Relaxed structures: Pnma CaTiO3(010) on P4bm Ba2TiSi2O8(100)

3 cells of CaTiO3(010) on 2 of Ba2TiSi2O8(100), with [001] along [001]; the film is strained by +4.5% and −3.8% in the plane and +0.2% along its normal. The learned potential PET-MAD placed the film on the substrate, for up to three pairs of terminations. DFT then relaxed up to 6 Å on each side of the interface, with the rest of the substrate held and the rest of the film rigid, and the same atoms of each slab alone.

The interface (20 Ba, 30 Ca, 170 O, 20 Si and 40 Ti atoms), relaxed in r2SCAN+rVV10:
280
Lattice="5.1564 0 0 0 17.0687 0 0 0 56" pbc="T T F"
O 2.986 4.751 7.575
O 2.986 13.286 7.575
Ba 5.014 3.492 8.315
Ba 5.014 12.027 8.315
Si 2.449 5.61 8.802
Si 2.449 14.144 8.802
O 0.863 5.601 9.001
O 0.863 14.136 9.001
O 3.02 7.144 9.083
O 3.02 15.678 9.083
O 3.089 4.696 10.145
O 3.089 13.23 10.145
Ti 2.59 0.077 10.158
O 3.157 1.969 10.155
Ti 2.59 8.612 10.158
O 3.157 10.504 10.155
O 0.936 0.11 10.44
O 0.936 8.645 10.44
O 0.938 3.299 10.92
Si 2.534 3.327 10.919
O 0.938 11.833 10.92
Si 2.534 11.861 10.919
Ba 0.015 5.88 11.407
Ba 0.015 14.414 11.407
O 3.285 7.959 11.773
O 3.285 16.494 11.773
O 3.176 3.444 12.421
O 3.176 11.978 12.421
Ba 0.011 1.587 12.723
Ba 0.011 10.121 12.723
Si 2.621 7.442 13.181
O 1.043 7.458 13.234
O 1.043 15.992 13.234
Si 2.621 15.976 13.181
O 3.326 6.033 13.566
O 3.326 14.568 13.566
O 3.251 0 14.226
O 1.063 4.267 14.226
Ti 2.764 4.267 14.226
O 3.251 8.534 14.226
O 1.063 12.802 14.226
Ti 2.764 12.802 14.226
O 3.326 2.501 14.885
O 3.326 11.036 14.885
O 1.052 1.073 15.299
Si 2.644 1.093 15.319
O 1.052 9.608 15.299
Si 2.644 9.627 15.319
Ba 5.144 7.056 15.704
Ba 5.144 15.591 15.704
O 3.326 4.926 15.992
O 3.326 13.461 15.992
O 3.326 0.659 16.727
O 3.326 9.194 16.727
Ba 5.144 2.789 17.015
Ba 5.144 11.323 17.015
O 1.052 5.341 17.419
Si 2.644 5.36 17.4
O 1.052 13.875 17.419
Si 2.644 13.895 17.4
O 3.326 6.768 17.834
O 3.326 15.303 17.834
O 1.063 0 18.493
Ti 2.764 0 18.493
O 3.251 4.267 18.493
O 1.063 8.534 18.493
Ti 2.764 8.534 18.493
O 3.251 12.802 18.493
O 3.326 1.766 19.152
O 3.326 10.3 19.152
O 1.052 3.194 19.566
Si 2.644 3.174 19.586
O 1.052 11.728 19.566
Si 2.644 11.709 19.586
Ba 5.144 5.745 19.971
Ba 5.144 14.28 19.971
O 3.326 7.875 20.259
O 3.326 16.41 20.259
O 3.326 3.608 20.994
O 3.326 12.142 20.994
Ba 5.144 1.478 21.282
Ba 5.144 10.012 21.282
Si 2.644 7.441 21.667
O 1.052 7.461 21.686
O 1.052 15.995 21.686
Si 2.644 15.976 21.667
O 3.326 6.033 22.101
O 3.326 14.568 22.101
O 3.251 0 22.76
O 1.063 4.267 22.76
Ti 2.764 4.267 22.76
O 3.251 8.534 22.76
O 1.063 12.802 22.76
Ti 2.764 12.802 22.76
O 3.326 2.501 23.419
O 3.326 11.036 23.419
O 1.027 9.617 23.731
O 1.046 1.075 23.8
Si 2.629 1.097 23.816
Si 2.606 9.626 23.796
Ba 0.04 6.907 24.22
Ba 0 15.537 24.256
O 3.243 5.08 24.55
O 3.21 13.566 24.581
O 3.3 0.548 25.22
O 3.244 9.131 25.219
Ba 5.113 11.3 25.424
Ba 0.112 2.578 25.817
O 1.01 5.179 26.012
Si 2.604 5.197 26.042
O 0.924 13.803 26.016
Si 2.516 13.732 26.055
O 0.9 8.307 26.526
O 0.977 17.004 26.588
O 3.162 6.583 26.798
Ti 2.55 8.432 26.809
O 3.157 15.078 26.803
O 3.264 3.936 26.899
O 3.002 12.354 26.878
Ti 2.635 16.983 26.854
O 3.122 1.427 27.845
O 0.694 11.395 27.817
O 2.922 9.878 27.927
Si 2.258 11.364 28.084
Si 2.699 2.992 28.228
O 1.138 3.215 28.199
Ba 0.012 5.589 28.559
Ba 4.936 13.594 28.615
O 3.63 3.585 29.403
O 2.661 12.2 29.399
O 0.443 7.482 30.721
O 0.787 16.051 30.828
O 0.635 4.693 30.965
O 0.52 13.239 31.043
O 0.246 1.832 31.141
O 0.961 10.389 31.085
Ti 4.402 3.573 31.193
Ti 1.98 12.201 31.25
Ti 1.66 0.774 31.446
Ti 4.711 9.331 31.396
Ti 1.85 6.531 31.472
Ti 4.547 15.122 31.539
O 3.203 5.128 31.601
O 3.039 7.905 31.627
O 3.16 13.677 31.618
O 2.838 2.164 31.685
O 3.532 10.719 31.664
O 3.338 16.461 31.689
Ca 1.887 3.807 33.074
Ca 4.326 6.596 33.135
Ca 2.108 9.568 33.117
Ca 4.49 12.335 33.103
O 1.354 0.455 33.229
Ca 4.268 1.054 33.168
O 4.741 3.458 33.199
O 1.411 6.303 33.23
O 5.015 8.993 33.188
O 1.63 11.985 33.202
Ca 2.052 15.152 33.188
O 4.971 14.843 33.272
O 2.875 2.372 34.798
O 3.406 5.24 34.817
O 2.978 8.069 34.777
O 3.5 10.901 34.795
O 2.973 13.765 34.822
O 3.396 16.601 34.796
Ti 4.417 3.418 35.084
Ti 4.489 9.088 35.14
Ti 1.958 11.934 35.099
Ti 1.881 0.564 35.158
Ti 1.892 6.249 35.167
Ti 4.482 14.781 35.189
O 0.322 1.879 35.425
O 0.837 4.734 35.432
O 0.895 10.413 35.421
O 0.385 13.262 35.44
O 0.383 7.577 35.5
O 0.837 16.108 35.516
Ca 4.556 0.343 37.02
O 2.291 0.794 37.02
Ca 1.818 3.187 37.02
O 4.083 3.639 37.019
Ca 4.556 6.033 37.02
O 2.291 6.484 37.02
Ca 1.818 8.877 37.02
O 4.083 9.329 37.019
Ca 4.556 11.723 37.02
O 2.291 12.173 37.02
Ca 1.818 14.566 37.02
O 4.083 15.018 37.019
O 0.372 1.849 38.614
O 0.843 4.694 38.615
O 0.372 7.538 38.614
O 0.843 10.384 38.615
O 0.372 13.228 38.614
O 0.843 16.074 38.615
Ti 1.899 0.657 38.927
Ti 4.476 3.503 38.927
Ti 1.899 6.347 38.927
Ti 4.476 9.192 38.927
Ti 1.899 12.036 38.927
Ti 4.476 14.882 38.927
O 2.95 2.32 39.238
O 3.421 5.164 39.241
O 2.95 8.01 39.238
O 3.421 10.853 39.241
O 2.95 13.7 39.238
O 3.421 16.543 39.241
O 1.505 0.527 40.835
Ca 4.395 0.979 40.836
O 4.869 3.372 40.835
Ca 1.976 3.822 40.836
O 1.505 6.217 40.835
Ca 4.395 6.668 40.836
O 4.869 9.062 40.835
Ca 1.976 9.511 40.836
O 1.505 11.906 40.835
Ca 4.395 12.358 40.836
O 4.869 14.752 40.835
Ca 1.976 15.201 40.836
O 2.953 2.318 42.431
O 3.422 5.161 42.43
O 2.953 8.007 42.431
O 3.422 10.851 42.43
O 2.953 13.697 42.431
O 3.422 16.54 42.43
Ti 1.896 0.661 42.744
Ti 4.474 3.508 42.744
Ti 1.896 6.35 42.744
Ti 4.474 9.197 42.744
Ti 1.896 12.04 42.744
Ti 4.474 14.887 42.744
O 0.374 1.847 43.058
O 0.845 4.692 43.056
O 0.374 7.536 43.058
O 0.845 10.382 43.056
O 0.374 13.226 43.058
O 0.845 16.071 43.056
Ca 4.549 0.333 44.603
O 2.289 0.784 44.631
Ca 1.828 3.177 44.6
O 4.086 3.631 44.63
Ca 4.549 6.023 44.603
O 2.289 6.474 44.631
Ca 1.828 8.867 44.6
O 4.086 9.32 44.63
Ca 4.549 11.712 44.603
O 2.289 12.164 44.631
Ca 1.828 14.557 44.6
O 4.086 15.01 44.63
O 0.336 1.783 46.252
O 0.882 4.628 46.251
O 0.336 7.473 46.252
O 0.882 10.317 46.251
O 0.336 13.162 46.252
O 0.882 16.007 46.251
Ti 1.895 0.764 46.587
Ti 4.485 3.608 46.588
Ti 1.895 6.454 46.587
Ti 4.485 9.297 46.588
Ti 1.895 12.144 46.587
Ti 4.485 14.987 46.588
O 2.914 2.344 46.845
O 3.46 5.189 46.845
O 2.914 8.034 46.845
O 3.46 10.878 46.845
O 2.914 13.723 46.845
O 3.46 16.568 46.845
Ca 4.502 1.063 48.239
Ca 1.878 3.911 48.239
Ca 4.502 6.753 48.239
Ca 1.878 9.601 48.239
Ca 4.502 12.443 48.239
Ca 1.878 15.29 48.239
O 1.558 0.507 48.43
O 4.818 3.352 48.429
O 1.558 6.197 48.43
O 4.818 9.042 48.429
O 1.558 11.886 48.43
O 4.818 14.732 48.429

The strained slab of Pnma CaTiO3(010) alone (30 Ca, 90 O and 30 Ti atoms), relaxed in r2SCAN+rVV10:
150
Lattice="5.1564 0 0 0 17.0687 0 0 0 30.72" pbc="T T F"
O 0.393 1.857 6.663
O 0.833 4.703 6.663
O 0.393 7.547 6.663
O 0.833 10.392 6.663
O 0.392 13.236 6.663
O 0.833 16.081 6.663
Ti 1.787 0.81 7.037
Ti 4.595 3.655 7.037
Ti 1.787 6.499 7.037
Ti 4.594 9.345 7.037
Ti 1.786 12.189 7.037
Ti 4.595 15.034 7.037
O 3.01 2.197 7.232
O 3.373 5.042 7.232
O 3.01 7.887 7.232
O 3.372 10.731 7.232
O 3.009 13.576 7.232
O 3.372 16.421 7.232
Ca 4.351 0.963 8.721
Ca 2.031 3.807 8.72
Ca 4.351 6.652 8.721
Ca 2.031 9.496 8.72
Ca 4.35 12.342 8.721
Ca 2.031 15.186 8.721
O 1.474 0.566 8.846
O 4.908 3.411 8.847
O 1.474 6.256 8.846
O 4.908 9.101 8.847
O 1.473 11.945 8.847
O 4.908 14.791 8.847
O 2.946 2.379 10.419
O 3.435 5.223 10.419
O 2.946 8.069 10.419
O 3.435 10.913 10.419
O 2.946 13.758 10.419
O 3.435 16.603 10.419
Ti 1.915 0.547 10.768
Ti 4.465 3.393 10.768
Ti 1.915 6.237 10.768
Ti 4.464 9.082 10.768
Ti 1.915 11.926 10.768
Ti 4.464 14.772 10.768
O 0.368 1.884 11.087
O 0.857 4.729 11.088
O 0.368 7.574 11.087
O 0.857 10.419 11.088
O 0.368 13.263 11.087
O 0.857 16.108 11.088
Ca 4.559 0.343 12.643
O 2.294 0.793 12.643
Ca 1.821 3.186 12.643
O 4.086 3.638 12.642
Ca 4.559 6.032 12.643
O 2.294 6.483 12.643
Ca 1.821 8.876 12.643
O 4.086 9.328 12.642
Ca 4.559 11.722 12.643
O 2.294 12.173 12.643
Ca 1.821 14.565 12.643
O 4.086 15.017 12.642
O 0.375 1.848 14.237
O 0.846 4.694 14.238
O 0.375 7.537 14.237
O 0.846 10.383 14.238
O 0.375 13.227 14.237
O 0.846 16.073 14.238
Ti 1.903 0.656 14.55
Ti 4.479 3.502 14.55
Ti 1.903 6.346 14.55
Ti 4.479 9.192 14.55
Ti 1.903 12.036 14.55
Ti 4.479 14.881 14.55
O 2.953 2.32 14.861
O 3.424 5.163 14.864
O 2.953 8.009 14.861
O 3.424 10.853 14.864
O 2.953 13.699 14.861
O 3.424 16.542 14.864
O 1.508 0.526 16.458
Ca 4.398 0.978 16.459
O 4.872 3.372 16.458
Ca 1.98 3.821 16.459
O 1.508 6.216 16.458
Ca 4.398 6.667 16.459
O 4.872 9.061 16.458
Ca 1.98 9.51 16.459
O 1.508 11.905 16.458
Ca 4.398 12.357 16.459
O 4.872 14.751 16.458
Ca 1.98 15.2 16.459
O 2.956 2.317 18.054
O 3.425 5.16 18.053
O 2.956 8.006 18.054
O 3.425 10.85 18.053
O 2.956 13.696 18.054
O 3.425 16.54 18.053
Ti 1.899 0.66 18.366
Ti 4.477 3.507 18.367
Ti 1.899 6.349 18.366
Ti 4.477 9.197 18.367
Ti 1.899 12.039 18.366
Ti 4.477 14.886 18.367
O 0.378 1.846 18.681
O 0.848 4.691 18.679
O 0.378 7.535 18.681
O 0.848 10.381 18.679
O 0.378 13.225 18.681
O 0.848 16.07 18.679
Ca 4.552 0.332 20.226
Ca 1.831 3.177 20.223
Ca 4.552 6.022 20.226
Ca 1.831 8.866 20.223
Ca 4.552 11.711 20.226
Ca 1.831 14.556 20.223
O 2.292 0.783 20.254
O 4.089 3.63 20.253
O 2.292 6.473 20.254
O 4.089 9.319 20.253
O 2.292 12.163 20.254
O 4.089 15.009 20.253
O 0.339 1.783 21.875
O 0.885 4.627 21.874
O 0.339 7.472 21.875
O 0.885 10.316 21.874
O 0.339 13.162 21.875
O 0.885 16.006 21.874
Ti 1.898 0.764 22.21
Ti 4.488 3.607 22.211
Ti 1.898 6.453 22.21
Ti 4.488 9.296 22.211
Ti 1.898 12.143 22.21
Ti 4.488 14.986 22.211
O 2.917 2.343 22.468
O 3.463 5.188 22.468
O 2.917 8.033 22.468
O 3.463 10.878 22.468
O 2.917 13.723 22.468
O 3.463 16.567 22.468
Ca 4.505 1.063 23.862
Ca 1.881 3.91 23.862
Ca 4.505 6.752 23.862
Ca 1.881 9.6 23.862
Ca 4.505 12.442 23.862
Ca 1.881 15.29 23.862
O 1.561 0.506 24.053
O 4.821 3.352 24.052
O 1.561 6.196 24.053
O 4.821 9.041 24.052
O 1.561 11.885 24.053
O 4.821 14.731 24.052

The interface (20 Ba, 30 Ca, 170 O, 20 Si and 40 Ti atoms), relaxed in r2SCAN+rVV10:
280
Lattice="5.1564 0 0 0 17.0687 0 0 0 56" pbc="T T F"
O 2.986 4.751 7.574
O 2.986 13.286 7.574
Ba 5.014 3.492 8.314
Ba 5.014 12.027 8.314
Si 2.449 5.61 8.801
Si 2.449 14.144 8.801
O 0.863 5.601 8.999
O 0.863 14.136 8.999
O 3.02 7.144 9.081
O 3.02 15.678 9.081
O 3.089 4.696 10.144
O 3.089 13.23 10.144
Ti 2.59 0.077 10.156
O 3.157 1.969 10.154
Ti 2.59 8.612 10.156
O 3.157 10.504 10.154
O 0.936 0.11 10.438
O 0.936 8.645 10.438
O 0.938 3.299 10.919
Si 2.534 3.327 10.918
O 0.938 11.833 10.919
Si 2.534 11.861 10.918
Ba 0.015 5.88 11.406
Ba 0.015 14.414 11.406
O 3.285 7.959 11.772
O 3.285 16.494 11.772
O 3.176 3.444 12.42
O 3.176 11.978 12.42
Ba 0.011 1.587 12.722
Ba 0.011 10.121 12.722
Si 2.621 7.442 13.18
O 1.043 7.458 13.233
O 1.043 15.992 13.233
Si 2.621 15.976 13.18
O 3.326 6.033 13.565
O 3.326 14.568 13.565
O 3.251 0 14.224
O 1.063 4.267 14.224
Ti 2.764 4.267 14.224
O 3.251 8.534 14.224
O 1.063 12.802 14.224
Ti 2.764 12.802 14.224
O 3.326 2.501 14.884
O 3.326 11.036 14.884
O 1.052 1.073 15.298
Si 2.644 1.093 15.317
O 1.052 9.608 15.298
Si 2.644 9.627 15.317
Ba 5.144 7.056 15.703
Ba 5.144 15.591 15.703
O 3.326 4.926 15.991
O 3.326 13.461 15.991
O 3.326 0.659 16.726
O 3.326 9.194 16.726
Ba 5.144 2.789 17.014
Ba 5.144 11.323 17.014
O 1.052 5.341 17.418
Si 2.644 5.36 17.399
O 1.052 13.875 17.418
Si 2.644 13.895 17.399
O 3.326 6.768 17.832
O 3.326 15.303 17.832
O 1.063 0 18.492
Ti 2.764 0 18.492
O 3.251 4.267 18.492
O 1.063 8.534 18.492
Ti 2.764 8.534 18.492
O 3.251 12.802 18.492
O 3.326 1.766 19.151
O 3.326 10.3 19.151
O 1.052 3.194 19.565
Si 2.644 3.174 19.585
O 1.052 11.728 19.565
Si 2.644 11.709 19.585
Ba 5.144 5.745 19.97
Ba 5.144 14.28 19.97
O 3.326 7.875 20.258
O 3.326 16.41 20.258
O 3.326 3.608 20.993
O 3.326 12.142 20.993
Ba 5.144 1.478 21.281
Ba 5.144 10.012 21.281
Si 2.644 7.441 21.666
O 1.052 7.461 21.685
O 1.052 15.995 21.685
Si 2.644 15.976 21.666
O 3.326 6.033 22.1
O 3.326 14.568 22.1
O 3.251 0 22.759
O 1.063 4.267 22.759
Ti 2.764 4.267 22.759
O 3.251 8.534 22.759
O 1.063 12.802 22.759
Ti 2.764 12.802 22.759
O 3.326 2.501 23.418
O 3.326 11.036 23.418
O 1.049 1.066 23.79
Si 2.631 1.097 23.811
O 1.032 9.62 23.757
Si 2.612 9.625 23.808
Ba 0.044 6.918 24.229
Ba 5.147 15.527 24.23
O 3.225 5.119 24.523
O 3.19 13.576 24.581
O 3.306 0.547 25.211
O 3.258 9.13 25.234
Ba 5.098 11.311 25.474
Ba 0.125 2.544 25.782
O 1.003 5.154 26.024
Si 2.601 5.19 26.021
Si 2.471 13.732 26.047
O 0.883 13.827 25.983
O 0.929 8.287 26.548
O 0.992 17.044 26.611
O 3.18 3.821 26.762
O 3.169 6.546 26.816
Ti 2.576 8.425 26.832
O 3.118 15.079 26.809
O 2.911 12.341 26.857
Ti 2.653 16.994 26.851
O 3.245 1.407 27.852
O 0.613 11.463 27.911
O 2.826 9.897 27.974
Si 2.732 2.97 28.171
Si 2.187 11.417 28.15
O 1.139 2.95 28.256
Ba 0.235 5.373 28.605
Ba 4.803 13.697 28.634
O 3.435 3.808 29.328
O 2.688 12.237 29.425
Ca 1.443 2.31 31.034
O 1.045 4.612 31.027
O 4.441 7.167 30.97
O 1.148 15.708 30.976
O 4.479 1.568 31.088
O 1.097 10.111 31.069
Ca 4.058 10.789 31.053
O 4.641 13.071 31.066
Ca 3.905 4.902 31.34
Ca 1.474 7.866 31.258
Ca 1.711 13.452 31.289
Ca 4.125 16.424 31.252
O 2.484 0.594 32.544
O 3.096 9.123 32.539
O 2.935 3.382 32.636
O 2.632 11.923 32.629
O 3.136 14.816 32.619
O 2.475 6.299 32.658
Ti 1.515 10.391 32.849
Ti 4.043 1.855 32.852
Ti 1.39 4.715 32.926
Ti 4.073 7.536 32.872
Ti 4.215 13.236 32.935
Ti 1.515 16.063 32.867
O 0.4 2.956 33.197
O 0.487 8.537 33.212
O 0.01 11.461 33.236
O 5.107 17.063 33.216
O 5.038 5.729 33.297
O 0.567 14.255 33.299
Ca 1.415 1.427 34.824
O 3.693 1.849 34.832
O 1.886 4.725 34.833
O 3.687 7.596 34.814
Ca 4.176 9.959 34.841
O 1.908 10.381 34.832
O 3.715 13.263 34.832
O 1.919 16.125 34.81
Ca 4.13 4.241 34.902
Ca 1.433 7.123 34.872
Ca 1.476 12.771 34.899
Ca 4.17 15.655 34.872
O 5.144 0.096 36.409
O 0.458 2.942 36.409
O 5.144 5.785 36.409
O 0.458 8.632 36.409
O 5.144 11.475 36.409
O 0.458 14.321 36.409
Ti 4.091 1.75 36.722
Ti 1.515 4.594 36.722
Ti 4.091 7.44 36.722
Ti 1.515 10.284 36.722
Ti 4.091 13.129 36.722
Ti 1.515 15.973 36.722
O 2.565 0.568 37.033
O 3.037 3.411 37.036
O 2.565 6.257 37.033
O 3.037 9.101 37.036
O 2.565 11.947 37.033
O 3.037 14.79 37.036
O 4.484 1.62 38.63
Ca 1.592 2.069 38.631
O 1.12 4.464 38.63
Ca 4.011 4.915 38.631
O 4.484 7.309 38.63
Ca 1.592 7.759 38.631
O 1.12 10.154 38.63
Ca 4.011 10.605 38.631
O 4.484 12.999 38.63
Ca 1.592 13.448 38.631
O 1.12 15.843 38.63
Ca 4.011 16.295 38.631
O 2.568 0.565 40.225
O 3.038 3.408 40.224
O 2.568 6.255 40.225
O 3.038 9.098 40.224
O 2.568 11.944 40.225
O 3.038 14.788 40.224
Ti 4.089 1.755 40.539
Ti 1.512 4.598 40.538
Ti 4.089 7.445 40.539
Ti 1.512 10.287 40.538
Ti 4.089 13.134 40.539
Ti 1.512 15.977 40.538
O 5.146 0.094 40.853
O 0.461 2.94 40.851
O 5.146 5.784 40.853
O 0.461 8.629 40.851
O 5.146 11.473 40.853
O 0.461 14.319 40.851
Ca 1.433 1.434 42.447
O 3.698 1.886 42.447
Ca 4.171 4.28 42.447
O 1.907 4.731 42.447
Ca 1.433 7.124 42.447
O 3.698 7.576 42.447
Ca 4.171 9.97 42.447
O 1.907 10.421 42.447
Ca 1.433 12.814 42.447
O 3.698 13.266 42.447
Ca 4.171 15.659 42.447
O 1.907 16.11 42.447
O 5.14 0.135 44.002
O 0.466 2.98 44.001
O 5.14 5.825 44.002
O 0.466 8.67 44.001
O 5.14 11.514 44.002
O 0.466 14.359 44.001
Ti 4.076 1.643 44.315
Ti 1.529 4.486 44.313
Ti 4.076 7.332 44.315
Ti 1.529 10.176 44.313
Ti 4.076 13.022 44.315
Ti 1.529 15.865 44.313
O 2.56 0.623 44.663
O 3.046 3.467 44.663
O 2.56 6.312 44.663
O 3.046 9.157 44.663
O 2.56 12.002 44.663
O 3.046 14.846 44.663
O 4.521 1.65 46.237
O 1.086 4.495 46.237
O 4.521 7.34 46.237
O 1.086 10.185 46.237
O 4.521 13.029 46.237
O 1.086 15.874 46.237
Ca 1.643 2.054 46.361
Ca 3.963 4.899 46.36
Ca 1.643 7.744 46.361
Ca 3.963 10.589 46.36
Ca 1.643 13.433 46.361
Ca 3.963 16.279 46.36
O 2.619 0.447 47.856
O 2.992 3.292 47.854
O 2.619 6.137 47.856
O 2.992 8.981 47.854
O 2.619 11.826 47.856
O 2.992 14.671 47.854
Ti 4.21 1.903 48.047
Ti 1.399 4.747 48.046
Ti 4.21 7.592 48.047
Ti 1.399 10.437 48.046
Ti 4.21 13.282 48.047
Ti 1.399 16.127 48.046
O 0.003 0.1 48.422
O 0.451 2.945 48.423
O 0.003 5.79 48.422
O 0.451 8.634 48.423
O 0.003 11.479 48.422
O 0.451 14.324 48.423

The strained slab of Pnma CaTiO3(010) alone (30 Ca, 90 O and 30 Ti atoms), relaxed in r2SCAN+rVV10:
150
Lattice="5.1564 0 0 0 17.0687 0 0 0 30.72" pbc="T T F"
O 4.445 1.619 6.662
O 1.175 4.464 6.662
O 4.445 7.309 6.662
O 1.175 10.154 6.662
O 4.444 12.999 6.662
O 1.175 15.844 6.662
Ca 1.495 2.187 6.854
Ca 4.125 5.032 6.854
Ca 1.494 7.876 6.854
Ca 4.124 10.722 6.854
Ca 1.494 13.566 6.854
Ca 4.125 16.411 6.854
O 2.529 0.625 8.249
O 3.092 3.47 8.248
O 2.529 6.315 8.249
O 3.091 9.159 8.248
O 2.529 12.004 8.249
O 3.092 14.849 8.248
Ti 4.103 1.881 8.508
Ti 1.516 4.725 8.508
Ti 4.103 7.571 8.508
Ti 1.515 10.414 8.508
Ti 4.103 13.26 8.509
Ti 1.516 16.104 8.508
O 5.111 0.045 8.846
O 0.509 2.891 8.846
O 5.111 5.735 8.846
O 0.509 8.58 8.846
O 5.111 11.425 8.846
O 0.509 14.27 8.846
Ca 1.446 1.436 10.497
O 3.707 1.897 10.456
Ca 4.174 4.282 10.496
O 1.913 4.74 10.457
Ca 1.446 7.126 10.496
O 3.707 7.587 10.456
Ca 4.174 9.972 10.496
O 1.913 10.43 10.457
Ca 1.446 12.816 10.497
O 3.707 13.276 10.456
Ca 4.174 15.661 10.496
O 1.913 16.12 10.457
O 5.151 0.116 12.039
O 0.466 2.962 12.04
O 5.151 5.806 12.039
O 0.466 8.652 12.04
O 5.151 11.495 12.039
O 0.466 14.341 12.04
Ti 4.099 1.77 12.352
Ti 1.523 4.615 12.352
Ti 4.099 7.46 12.352
Ti 1.523 10.304 12.352
Ti 4.099 13.15 12.352
Ti 1.523 15.994 12.352
O 2.573 0.588 12.663
O 3.044 3.432 12.666
O 2.573 6.278 12.663
O 3.044 9.121 12.666
O 2.573 11.967 12.663
O 3.044 14.811 12.666
O 4.492 1.64 14.26
Ca 1.6 2.089 14.261
O 1.128 4.484 14.26
Ca 4.018 4.936 14.261
O 4.492 7.33 14.26
Ca 1.6 7.779 14.261
O 1.128 10.174 14.26
Ca 4.018 10.625 14.261
O 4.492 13.019 14.26
Ca 1.6 13.468 14.261
O 1.128 15.864 14.26
Ca 4.018 16.315 14.261
O 2.576 0.585 15.856
O 3.046 3.429 15.855
O 2.576 6.275 15.856
O 3.046 9.118 15.855
O 2.576 11.964 15.856
O 3.046 14.808 15.855
Ti 4.097 1.776 16.169
Ti 1.52 4.618 16.169
Ti 4.097 7.465 16.169
Ti 1.52 10.307 16.169
Ti 4.097 13.155 16.169
Ti 1.52 15.997 16.169
O 5.154 0.114 16.483
O 0.468 2.96 16.481
O 5.154 5.804 16.483
O 0.468 8.649 16.481
O 5.154 11.493 16.483
O 0.468 14.339 16.481
Ca 1.441 1.455 18.077
O 3.706 1.907 18.077
Ca 4.179 4.3 18.077
O 1.914 4.752 18.077
Ca 1.441 7.144 18.077
O 3.706 7.596 18.077
Ca 4.179 9.99 18.077
O 1.914 10.441 18.077
Ca 1.441 12.834 18.077
O 3.706 13.286 18.077
Ca 4.179 15.68 18.077
O 1.914 16.131 18.077
O 5.147 0.155 19.633
O 0.473 3 19.631
O 5.147 5.845 19.633
O 0.473 8.69 19.631
O 5.147 11.535 19.633
O 0.473 14.379 19.631
Ti 4.084 1.663 19.945
Ti 1.537 4.506 19.943
Ti 4.084 7.352 19.945
Ti 1.537 10.196 19.943
Ti 4.084 13.042 19.945
Ti 1.537 15.885 19.943
O 2.568 0.643 20.293
O 3.054 3.488 20.293
O 2.568 6.332 20.293
O 3.054 9.177 20.293
O 2.568 12.022 20.293
O 3.054 14.867 20.293
O 4.528 1.671 21.867
O 1.094 4.515 21.867
O 4.528 7.36 21.867
O 1.094 10.205 21.867
O 4.528 13.05 21.867
O 1.094 15.895 21.867
Ca 1.651 2.074 21.991
Ca 3.97 4.92 21.99
Ca 1.651 7.764 21.991
Ca 3.97 10.609 21.99
Ca 1.651 13.453 21.991
Ca 3.97 16.299 21.99
O 2.626 0.467 23.486
O 3 3.312 23.484
O 2.626 6.157 23.486
O 3 9.001 23.484
O 2.626 11.847 23.486
O 3 14.691 23.484
Ti 4.217 1.923 23.677
Ti 1.406 4.768 23.676
Ti 4.217 7.613 23.677
Ti 1.406 10.457 23.676
Ti 4.217 13.302 23.677
Ti 1.406 16.147 23.676
O 0.011 0.12 24.052
O 0.459 2.965 24.053
O 0.011 5.81 24.052
O 0.459 8.655 24.053
O 0.011 11.5 24.052
O 0.459 14.344 24.053
